Relaxed surfaces of Tc3C (P-6m2)

Miller indices refer to the conventional cell with roughly a = 2.8 Å, c = 7.1 Å. A slab's termination, or an adsorbate's site, needn't be the most stable one. Unless it was free, the lattice is the bulk crystal's, which may come from another functional.

A (0001) slab (2 C and 6 Tc atoms), relaxed in r2SCAN with the first 4 atoms held:
8
Lattice="2.8122 0 0 -1.4061 2.4354 0 0 0 26.3734" pbc="T T F"
Tc 0 0 6.07
Tc 0 1.624 8.089
C 0 0 9.489
Tc 0 1.624 10.865
Tc 0 0 13.051
Tc 0 1.624 15.144
C 0 0 16.596
Tc 0 1.624 17.865

A (0001) slab (2 C and 6 Tc atoms), relaxed in r2SCAN with the first 4 atoms held:
8
Lattice="2.8122 0 0 -1.4061 2.4354 0 0 0 26.3734" pbc="T T F"
Tc 0 1.624 6.044
C 0 0 7.316
Tc 0 1.624 8.762
Tc 0 0 10.865
Tc 0 1.624 13.063
C 0 0 14.387
Tc 0 1.624 15.821
Tc 0 0 17.834

A (0001) slab with N added as an adsorbate (14 C, 1 N and 42 Tc atoms), relaxed in r2SCAN with the first 28 atoms held:
57
Lattice="-1.4061 7.3063 0 -7.0305 2.4354 0 0 0 26.3734" pbc="T T F"
Tc -2.812 1.624 6.044
Tc -7.031 4.059 6.044
Tc -4.218 4.059 6.044
Tc -1.406 4.059 6.044
Tc -5.624 6.495 6.044
Tc -2.812 6.495 6.044
Tc -7.031 8.93 6.044
C 0 0 7.316
C -4.218 2.435 7.316
C -1.406 2.435 7.316
C -5.624 4.871 7.316
C -2.812 4.871 7.316
C -7.031 7.306 7.316
C -4.218 7.306 7.316
Tc -2.812 1.624 8.762
Tc -7.031 4.059 8.762
Tc -4.218 4.059 8.762
Tc -1.406 4.059 8.762
Tc -5.624 6.495 8.762
Tc -2.812 6.495 8.762
Tc -7.031 8.93 8.762
Tc 0 0 10.865
Tc -4.218 2.435 10.865
Tc -1.406 2.435 10.865
Tc -5.624 4.871 10.865
Tc -2.812 4.871 10.865
Tc -7.031 7.306 10.865
Tc -4.218 7.306 10.865
Tc -2.812 1.623 13.066
Tc -7.03 4.061 13.058
Tc -4.219 4.058 13.058
Tc -1.408 4.056 13.061
Tc -5.622 6.493 13.058
Tc -2.813 6.498 13.061
Tc -7.026 8.929 13.061
C -4.215 2.44 14.396
C -1.402 2.431 14.397
C -5.623 4.87 14.394
C -2.812 4.876 14.372
C -7.035 7.303 14.372
C -4.222 7.305 14.396
C -8.43 9.739 14.372
Tc -2.811 1.623 15.83
Tc -7.029 4.05 15.818
Tc -4.209 4.063 15.818
Tc -1.41 4.058 15.823
Tc -5.631 6.499 15.818
Tc -2.809 6.498 15.823
Tc -7.027 8.925 15.823
Tc -5.622 4.87 17.818
Tc -2.809 4.92 17.831
Tc -7.073 7.282 17.831
Tc -8.392 9.715 17.831
Tc -1.362 2.438 17.891
Tc -4.24 2.47 17.891
Tc -4.235 7.267 17.891
N -2.81 1.623 18.886

A (0001) slab with N added as an adsorbate (14 C, 1 N and 42 Tc atoms), relaxed in r2SCAN with the first 28 atoms held:
57
Lattice="-1.4061 7.3063 0 -7.0305 2.4354 0 0 0 26.3734" pbc="T T F"
Tc 0 0 6.07
Tc -4.218 2.435 6.07
Tc -1.406 2.435 6.07
Tc -5.624 4.871 6.07
Tc -2.812 4.871 6.07
Tc -7.031 7.306 6.07
Tc -4.218 7.306 6.07
Tc -2.812 1.624 8.089
Tc -7.031 4.059 8.089
Tc -4.218 4.059 8.089
Tc -1.406 4.059 8.089
Tc -5.624 6.495 8.089
Tc -2.812 6.495 8.089
Tc -7.031 8.93 8.089
C 0 0 9.489
C -4.218 2.435 9.489
C -1.406 2.435 9.489
C -5.624 4.871 9.489
C -2.812 4.871 9.489
C -7.031 7.306 9.489
C -4.218 7.306 9.489
Tc -2.812 1.624 10.865
Tc -7.031 4.059 10.865
Tc -4.218 4.059 10.865
Tc -1.406 4.059 10.865
Tc -5.624 6.495 10.865
Tc -2.812 6.495 10.865
Tc -7.031 8.93 10.865
Tc 0 0 13.035
Tc -5.618 4.871 13.05
Tc -7.034 7.301 13.05
Tc -4.221 7.312 13.05
Tc -4.217 2.443 13.051
Tc -1.414 2.432 13.051
Tc -2.806 4.866 13.051
Tc -5.624 6.495 15.136
Tc -2.82 1.628 15.152
Tc -1.406 4.05 15.152
Tc -7.027 4.07 15.154
Tc -4.21 4.064 15.152
Tc -2.823 6.492 15.154
Tc -7.022 8.922 15.154
C 0 0 16.498
C -1.411 2.408 16.598
C -4.239 2.453 16.598
C -5.611 4.867 16.591
C -2.786 4.88 16.598
C -7.04 7.297 16.591
C -4.222 7.319 16.591
Tc -2.89 1.656 17.871
Tc -7.022 4.041 17.896
Tc -1.395 3.975 17.871
Tc -4.152 4.111 17.871
Tc -5.624 6.495 17.861
Tc -2.801 6.511 17.896
Tc -7.05 8.932 17.896
N 0 0 19.031

A (0001) slab with O added as an adsorbate (14 C, 1 O and 42 Tc atoms), relaxed in r2SCAN with the first 28 atoms held:
57
Lattice="-1.4061 7.3063 0 -7.0305 2.4354 0 0 0 26.3734" pbc="T T F"
Tc -2.812 1.624 6.044
Tc -7.031 4.059 6.044
Tc -4.218 4.059 6.044
Tc -1.406 4.059 6.044
Tc -5.624 6.495 6.044
Tc -2.812 6.495 6.044
Tc -7.031 8.93 6.044
C 0 0 7.316
C -4.218 2.435 7.316
C -1.406 2.435 7.316
C -5.624 4.871 7.316
C -2.812 4.871 7.316
C -7.031 7.306 7.316
C -4.218 7.306 7.316
Tc -2.812 1.624 8.762
Tc -7.031 4.059 8.762
Tc -4.218 4.059 8.762
Tc -1.406 4.059 8.762
Tc -5.624 6.495 8.762
Tc -2.812 6.495 8.762
Tc -7.031 8.93 8.762
Tc 0 0 10.865
Tc -4.218 2.435 10.865
Tc -1.406 2.435 10.865
Tc -5.624 4.871 10.865
Tc -2.812 4.871 10.865
Tc -7.031 7.306 10.865
Tc -4.218 7.306 10.865
Tc -2.812 1.624 13.063
Tc -7.031 4.061 13.063
Tc -4.219 4.058 13.063
Tc -1.408 4.057 13.063
Tc -5.622 6.495 13.063
Tc -2.813 6.498 13.063
Tc -7.027 8.93 13.063
C -7.025 2.433 14.37
C -4.215 2.437 14.395
C -1.406 2.433 14.395
C -5.624 4.871 14.387
C -2.811 4.877 14.37
C -7.035 7.304 14.37
C -4.22 7.309 14.395
Tc -2.811 1.624 15.826
Tc -7.029 4.056 15.819
Tc -4.214 4.063 15.819
Tc -1.407 4.056 15.826
Tc -5.628 6.497 15.818
Tc -2.814 6.499 15.826
Tc -7.025 8.931 15.826
Tc -5.623 4.872 17.805
Tc -2.818 4.937 17.828
Tc -7.082 7.269 17.828
Tc -8.376 9.716 17.828
Tc -1.347 2.444 17.879
Tc -4.253 2.483 17.879
Tc -4.24 7.253 17.879
O -2.811 1.625 18.963

A (0001) slab with O added as an adsorbate (14 C, 1 O and 42 Tc atoms), relaxed in r2SCAN with the first 28 atoms held:
57
Lattice="-1.4061 7.3063 0 -7.0305 2.4354 0 0 0 26.3734" pbc="T T F"
Tc 0 0 6.07
Tc -4.218 2.435 6.07
Tc -1.406 2.435 6.07
Tc -5.624 4.871 6.07
Tc -2.812 4.871 6.07
Tc -7.031 7.306 6.07
Tc -4.218 7.306 6.07
Tc -2.812 1.624 8.089
Tc -7.031 4.059 8.089
Tc -4.218 4.059 8.089
Tc -1.406 4.059 8.089
Tc -5.624 6.495 8.089
Tc -2.812 6.495 8.089
Tc -7.031 8.93 8.089
C 0 0 9.489
C -4.218 2.435 9.489
C -1.406 2.435 9.489
C -5.624 4.871 9.489
C -2.812 4.871 9.489
C -7.031 7.306 9.489
C -4.218 7.306 9.489
Tc -2.812 1.624 10.865
Tc -7.031 4.059 10.865
Tc -4.218 4.059 10.865
Tc -1.406 4.059 10.865
Tc -5.624 6.495 10.865
Tc -2.812 6.495 10.865
Tc -7.031 8.93 10.865
Tc -5.624 4.871 13.036
Tc -4.221 2.432 13.05
Tc -1.407 2.439 13.05
Tc -2.812 4.878 13.052
Tc -7.037 7.303 13.052
Tc -4.214 7.306 13.05
Tc -8.431 9.738 13.052
Tc -2.812 1.624 15.139
Tc -1.408 4.06 15.148
Tc -2.81 6.496 15.148
Tc -7.031 8.927 15.148
Tc -7.041 4.054 15.152
Tc -4.208 4.052 15.152
Tc -5.623 6.507 15.152
C -5.624 4.871 16.508
C -7.007 2.443 16.595
C -4.224 2.435 16.594
C -1.404 2.441 16.594
C -2.83 4.888 16.595
C -7.036 7.282 16.595
C -4.215 7.302 16.594
Tc -2.812 1.624 17.86
Tc -7.025 4.068 17.888
Tc -4.229 4.059 17.888
Tc -1.486 4.09 17.866
Tc -5.619 6.485 17.888
Tc -2.745 6.548 17.866
Tc -7.018 8.845 17.866
O -5.624 4.871 19.106

A (10-10) slab (4 C and 12 Tc atoms), relaxed in r2SCAN with the first 8 atoms held:
16
Lattice="2.8122 0 0 0 7.0381 0 0 0 22.5581" pbc="T T F"
C 0 3.519 6.145
Tc 0 0 6.158
Tc 1.406 2.173 6.771
Tc 1.406 4.865 6.771
Tc 1.406 0 8.405
C 1.406 3.519 8.405
Tc 0 2.143 9.217
Tc 0 4.895 9.217
C 0 3.519 10.848
Tc 0 0 10.851
Tc 1.406 2.152 11.684
Tc 1.406 4.886 11.684
Tc 1.406 0 13.199
C 1.406 3.519 13.439
Tc 0 2.079 13.987
Tc 0 4.959 13.987

A (10-10) slab (4 C and 12 Tc atoms), relaxed in r2SCAN with the first 8 atoms held:
16
Lattice="2.8122 0 0 0 7.0381 0 0 0 22.5581" pbc="T T F"
Tc 0 2.081 6.095
Tc 0 4.957 6.095
C 1.406 3.519 6.646
Tc 1.406 0 6.873
Tc 1.406 2.143 8.405
Tc 1.406 4.895 8.405
Tc 0 0 9.217
C 0 3.519 9.217
Tc 0 2.139 10.862
Tc 0 4.899 10.862
C 1.406 3.519 11.632
Tc 1.406 0 11.696
Tc 1.406 2.174 13.294
Tc 1.406 4.864 13.294
Tc 0 0 13.929
C 0 3.519 13.917

A (10-10) slab with N added as an adsorbate (12 C, 1 N and 36 Tc atoms), relaxed in r2SCAN with the first 24 atoms held:
49
Lattice="2.8122 7.0381 0 -8.4366 0 0 0 0 22.5581" pbc="T T F"
C -5.624 3.519 6.145
C -2.812 3.519 6.145
C 0 3.519 6.145
Tc -5.624 0 6.158
Tc -2.812 0 6.158
Tc 0 0 6.158
Tc -7.031 2.173 6.771
Tc -4.218 2.173 6.771
Tc -1.406 2.173 6.771
Tc -4.218 4.865 6.771
Tc -1.406 4.865 6.771
Tc 1.406 4.865 6.771
Tc -7.031 0 8.405
Tc -4.218 0 8.405
Tc -1.406 0 8.405
C -4.218 3.519 8.405
C -1.406 3.519 8.405
C 1.406 3.519 8.405
Tc -5.624 2.143 9.217
Tc -2.812 2.143 9.217
Tc 0 2.143 9.217
Tc -5.624 4.895 9.217
Tc -2.812 4.895 9.217
Tc 0 4.895 9.217
Tc -5.624 0.004 10.839
Tc 0 0 10.845
C -2.812 3.519 10.849
Tc 0 7.034 10.839
C -5.632 3.511 10.851
C 0.008 3.527 10.851
Tc -1.406 2.146 11.691
Tc -7.026 2.153 11.703
Tc -4.222 2.158 11.677
Tc -4.218 4.892 11.691
Tc -1.402 4.88 11.677
Tc 1.401 4.885 11.703
Tc -4.218 0 13.201
Tc -1.505 0.008 13.229
Tc -4.12 7.03 13.229
C -1.4 3.486 13.412
C -4.224 3.552 13.412
C 1.406 3.519 13.476
Tc 0 2.048 14.045
Tc -5.582 2.134 14.002
Tc -2.857 2.097 13.994
Tc -2.767 4.941 13.994
Tc -0.042 4.904 14.002
Tc -5.625 4.99 14.045
N 0 0 14.519

A (10-10) slab with N added as an adsorbate (12 C, 1 N and 36 Tc atoms), relaxed in r2SCAN with the first 24 atoms held:
49
Lattice="2.8122 7.0381 0 -8.4366 0 0 0 0 22.5581" pbc="T T F"
Tc -5.624 2.081 6.095
Tc -2.812 2.081 6.095
Tc 0 2.081 6.095
Tc -5.624 4.957 6.095
Tc -2.812 4.957 6.095
Tc 0 4.957 6.095
C -4.218 3.519 6.646
C -1.406 3.519 6.646
C 1.406 3.519 6.646
Tc -7.031 0 6.873
Tc -4.218 0 6.873
Tc -1.406 0 6.873
Tc -7.031 2.143 8.405
Tc -4.218 2.143 8.405
Tc -1.406 2.143 8.405
Tc -4.218 4.895 8.405
Tc -1.406 4.895 8.405
Tc 1.406 4.895 8.405
Tc -5.624 0 9.217
Tc -2.812 0 9.217
Tc 0 0 9.217
C -5.624 3.519 9.217
C -2.812 3.519 9.217
C 0 3.519 9.217
Tc -5.632 2.138 10.872
Tc -2.814 2.138 10.87
Tc 0.012 2.135 10.871
Tc -5.623 4.908 10.862
Tc -2.812 4.901 10.855
Tc -0.002 4.896 10.862
C -4.221 3.526 11.632
C -1.407 3.524 11.626
C 1.408 3.544 11.617
Tc -7.03 0.008 11.737
Tc -4.218 0.001 11.66
Tc -1.404 0.007 11.653
Tc -4.222 2.148 13.28
Tc -1.404 2.136 13.274
Tc -4.209 4.84 13.281
Tc -1.403 4.832 13.298
Tc 1.388 4.849 13.289
Tc -7.029 2.188 13.35
Tc -2.812 0.013 13.89
C -2.808 3.476 13.892
C -5.608 3.569 13.917
C -0.022 3.561 13.933
Tc -2.795 7.037 14
Tc 2.802 7.022 13.992
N -7.034 0.856 14.918

A (10-10) slab with O added as an adsorbate (12 C, 1 O and 36 Tc atoms), relaxed in r2SCAN with the first 24 atoms held:
49
Lattice="2.8122 7.0381 0 -8.4366 0 0 0 0 22.5581" pbc="T T F"
Tc -5.624 2.081 6.095
Tc -2.812 2.081 6.095
Tc 0 2.081 6.095
Tc -5.624 4.957 6.095
Tc -2.812 4.957 6.095
Tc 0 4.957 6.095
C -4.218 3.519 6.646
C -1.406 3.519 6.646
C 1.406 3.519 6.646
Tc -7.031 0 6.873
Tc -4.218 0 6.873
Tc -1.406 0 6.873
Tc -7.031 2.143 8.405
Tc -4.218 2.143 8.405
Tc -1.406 2.143 8.405
Tc -4.218 4.895 8.405
Tc -1.406 4.895 8.405
Tc 1.406 4.895 8.405
Tc -5.624 0 9.217
Tc -2.812 0 9.217
Tc 0 0 9.217
C -5.624 3.519 9.217
C -2.812 3.519 9.217
C 0 3.519 9.217
Tc -5.632 2.136 10.87
Tc -2.814 2.14 10.862
Tc 0.009 2.134 10.874
Tc -5.623 4.901 10.863
Tc -2.812 4.903 10.864
Tc 0.001 4.895 10.861
C -4.221 3.521 11.627
C -1.406 3.526 11.629
C 1.407 3.533 11.632
Tc -7.03 0.005 11.72
Tc -4.219 0.004 11.679
Tc -1.403 0.003 11.678
Tc -7.03 2.177 13.323
Tc -4.22 2.171 13.284
Tc -1.408 2.155 13.281
Tc -1.405 4.847 13.298
Tc -4.208 4.862 13.276
Tc 1.395 4.85 13.297
Tc -2.813 0.003 13.884
C -2.81 3.496 13.9
C -5.605 3.573 13.922
C -0.02 3.551 13.928
Tc -5.61 0.008 13.998
Tc -5.627 7.022 13.988
O -7.037 0.939 15.003

A (10-10) slab with O added as an adsorbate (12 C, 1 O and 36 Tc atoms), relaxed in r2SCAN with the first 24 atoms held:
49
Lattice="2.8122 7.0381 0 -8.4366 0 0 0 0 22.5581" pbc="T T F"
Tc -5.624 2.081 6.095
Tc -2.812 2.081 6.095
Tc 0 2.081 6.095
Tc -5.624 4.957 6.095
Tc -2.812 4.957 6.095
Tc 0 4.957 6.095
C -4.218 3.519 6.646
C -1.406 3.519 6.646
C 1.406 3.519 6.646
Tc -7.031 0 6.873
Tc -4.218 0 6.873
Tc -1.406 0 6.873
Tc -7.031 2.143 8.405
Tc -4.218 2.143 8.405
Tc -1.406 2.143 8.405
Tc -4.218 4.895 8.405
Tc -1.406 4.895 8.405
Tc 1.406 4.895 8.405
Tc -5.624 0 9.217
Tc -2.812 0 9.217
Tc 0 0 9.217
C -5.624 3.519 9.217
C -2.812 3.519 9.217
C 0 3.519 9.217
Tc -5.626 2.145 10.869
Tc -2.814 2.13 10.858
Tc 0.002 2.134 10.864
Tc -5.623 4.908 10.858
Tc -2.811 4.893 10.869
Tc -0.002 4.904 10.863
C -4.218 3.518 11.631
C -1.403 3.508 11.641
C 1.403 3.53 11.641
Tc -4.222 0.008 11.654
Tc -4.215 7.029 11.654
Tc 1.406 7.037 11.73
Tc -7.043 2.122 13.302
Tc -4.205 2.16 13.292
Tc -1.415 2.226 13.271
Tc 1.415 4.811 13.271
Tc -4.232 4.878 13.291
Tc -1.393 4.916 13.3
Tc -5.625 0 13.914
C -5.624 3.494 13.901
C -2.813 3.542 13.899
C 0 3.517 13.907
Tc -8.402 0.014 14.06
Tc -0.035 7.02 14.06
O 1.406 7.016 15.303

A (10-10) slab with O added as an adsorbate (12 C, 1 O and 36 Tc atoms), relaxed in r2SCAN with the first 24 atoms held:
49
Lattice="2.8122 7.0381 0 -8.4366 0 0 0 0 22.5581" pbc="T T F"
C -5.624 3.519 6.145
C -2.812 3.519 6.145
C 0 3.519 6.145
Tc -5.624 0 6.158
Tc -2.812 0 6.158
Tc 0 0 6.158
Tc -7.031 2.173 6.771
Tc -4.218 2.173 6.771
Tc -1.406 2.173 6.771
Tc -4.218 4.865 6.771
Tc -1.406 4.865 6.771
Tc 1.406 4.865 6.771
Tc -7.031 0 8.405
Tc -4.218 0 8.405
Tc -1.406 0 8.405
C -4.218 3.519 8.405
C -1.406 3.519 8.405
C 1.406 3.519 8.405
Tc -5.624 2.143 9.217
Tc -2.812 2.143 9.217
Tc 0 2.143 9.217
Tc -5.624 4.895 9.217
Tc -2.812 4.895 9.217
Tc 0 4.895 9.217
Tc -5.611 0.005 10.843
Tc 0 0 10.846
C -2.812 3.519 10.848
Tc -0.014 7.033 10.843
C -5.631 3.524 10.854
C 0.006 3.514 10.854
Tc -7.023 2.149 11.7
Tc -1.409 2.139 11.691
Tc -4.22 2.161 11.674
Tc -4.215 4.899 11.691
Tc -1.405 4.877 11.674
Tc 1.399 4.889 11.7
Tc -4.218 0 13.195
Tc -1.404 0.009 13.219
Tc -4.22 7.03 13.219
C -1.398 3.481 13.412
C -4.226 3.557 13.412
C 1.406 3.519 13.465
Tc -5.584 2.127 13.995
Tc -2.857 2.104 13.993
Tc 0.004 2.056 14.034
Tc -2.767 4.935 13.993
Tc -0.041 4.911 13.995
Tc -5.629 4.982 14.034
O 0 0 14.762

A (10-10) slab with O added as an adsorbate (12 C, 1 O and 36 Tc atoms), relaxed in r2SCAN with the first 24 atoms held:
49
Lattice="2.8122 7.0381 0 -8.4366 0 0 0 0 22.5581" pbc="T T F"
Tc -5.624 2.081 6.095
Tc -2.812 2.081 6.095
Tc 0 2.081 6.095
Tc -5.624 4.957 6.095
Tc -2.812 4.957 6.095
Tc 0 4.957 6.095
C -4.218 3.519 6.646
C -1.406 3.519 6.646
C 1.406 3.519 6.646
Tc -7.031 0 6.873
Tc -4.218 0 6.873
Tc -1.406 0 6.873
Tc -7.031 2.143 8.405
Tc -4.218 2.143 8.405
Tc -1.406 2.143 8.405
Tc -4.218 4.895 8.405
Tc -1.406 4.895 8.405
Tc 1.406 4.895 8.405
Tc -5.624 0 9.217
Tc -2.812 0 9.217
Tc 0 0 9.217
C -5.624 3.519 9.217
C -2.812 3.519 9.217
C 0 3.519 9.217
Tc -5.631 2.143 10.868
Tc -2.809 2.141 10.865
Tc 0.003 2.127 10.856
Tc -5.627 4.911 10.856
Tc -2.816 4.897 10.865
Tc 0.006 4.895 10.868
C -4.221 3.525 11.635
C -1.404 3.513 11.635
C 1.406 3.519 11.639
Tc -4.218 0 11.66
Tc -1.409 0.003 11.655
Tc -4.215 7.035 11.655
Tc -7.046 2.175 13.306
Tc -4.214 2.156 13.279
Tc -1.398 2.186 13.306
Tc -4.226 4.852 13.306
Tc -1.41 4.882 13.279
Tc 1.421 4.863 13.306
Tc -5.673 0 13.873
Tc -2.763 0 13.873
C -5.623 3.478 13.914
C -2.812 3.519 13.902
C -0.001 3.56 13.914
Tc 0 0 14.283
O 0 0 15.961
